Relaxed surfaces of LaPd2Si2 (I4/mmm)

Miller indices refer to the conventional cell with roughly a = 4.3 Å, c = 9.9 Å. A slab's termination, or an adsorbate's site, needn't be the most stable one. Unless it was free, the lattice is the bulk crystal's, which may come from another functional.

A (112) slab (3 La, 6 Pd and 6 Si atoms), relaxed in r2SCAN:
15
Lattice="5.8184 0 0 0 6.0718 0 0 0 22.0777" pbc="T T F"
Si 3.207 0 7.927
La 4.278 3.036 8.404
Pd 1.346 1.416 8.638
Pd 1.346 4.655 8.638
Si 5.224 0 9.104
Si 1.627 3.036 10.416
La 2.65 0 11.039
Pd 5.559 1.558 11.039
Pd 5.559 4.514 11.039
Si 3.673 3.036 11.662
Si 0.076 0 12.974
Pd 3.954 1.416 13.44
Pd 3.954 4.655 13.44
La 1.023 3.036 13.674
Si 2.094 0 14.15

A (112) slab with H added as an adsorbate (1 H, 3 La, 6 Pd and 6 Si atoms), relaxed in r2SCAN with the first 9 atoms held:
16
Lattice="5.8184 0 0 0 6.0718 0 0 0 22.0777" pbc="T T F"
Si 3.207 0 6.677
La 4.278 3.036 7.154
Pd 1.346 1.416 7.388
Pd 1.346 4.655 7.388
Si 5.224 0 7.854
Si 1.627 3.036 9.166
La 2.65 0 9.789
Pd 5.559 1.558 9.789
Pd 5.559 4.514 9.789
Si 3.678 3.036 10.403
Si 0.031 0 11.695
Pd 3.936 1.412 12.182
Pd 3.934 4.659 12.182
La 0.982 3.037 12.343
Si 2.113 0.001 12.946
H 1.637 0.002 14.38
